Relaxed crystal structures

Ca3Lu2Ge3O12 (Ia-3d), relaxed in r2SCAN:
{"group": "Ia-3d", "cell": {"a": 12.72}, "sites": [["Ca", "24c", 0.125, 0, 0.25], ["Lu", "16a", 0, 0, 0], ["Ge", "24d", 0.375, 0, 0.25], ["O", "96h", 0.9643, 0.0554, 0.1592]]}

Ca3Zn3Te2O12 (Ia-3d), relaxed in r2SCAN:
{"group": "Ia-3d", "cell": {"a": 12.575}, "sites": [["Ca", "24c", 0.125, 0, 0.25], ["Te", "16a", 0, 0, 0], ["Zn", "24d", 0.375, 0, 0.25], ["O", "96h", 0.9732, 0.0499, 0.1429]]}

Ca3Zn3W2O12 (Ia-3d), relaxed in r2SCAN:
{"group": "Ia-3d", "cell": {"a": 12.524}, "sites": [["Ca", "24c", 0.125, 0, 0.25], ["W", "16a", 0, 0, 0], ["Zn", "24d", 0.375, 0, 0.25], ["O", "96h", 0.9713, 0.0506, 0.142]]}

Ca3Zn2Ta2SiO12 (I41/acd), relaxed in r2SCAN:
{"group": "I4_1/acd", "origin": 2, "cell": {"a": 12.602, "c": 12.271}, "sites": [["Ca", "8b", 0, 0.25, 0.125], ["Ca", "16e", 0.124, 0, 0.25], ["Ta", "16c", 0, 0, 0], ["Si", "8a", 0, 0.25, 0.375], ["Zn", "16e", 0.373, 0, 0.25], ["O", "32g", 0.9747, 0.058, 0.1461], ["O", "32g", 0.1452, 0.9787, 0.0489], ["O", "32g", 0.0397, 0.1538, 0.9546]]}

BaCa2Zn3Te2O12 (I41/acd), relaxed in r2SCAN:
{"group": "I4_1/acd", "origin": 2, "cell": {"a": 12.862, "c": 12.717}, "sites": [["Ba", "8b", 0, 0.25, 0.125], ["Ca", "16e", 0.1287, 0, 0.25], ["Te", "16c", 0, 0, 0], ["Zn", "8a", 0, 0.25, 0.375], ["Zn", "16e", 0.3771, 0, 0.25], ["O", "32g", 0.9789, 0.0433, 0.1442], ["O", "32g", 0.1429, 0.9725, 0.0428], ["O", "32g", 0.0511, 0.1367, 0.9638]]}
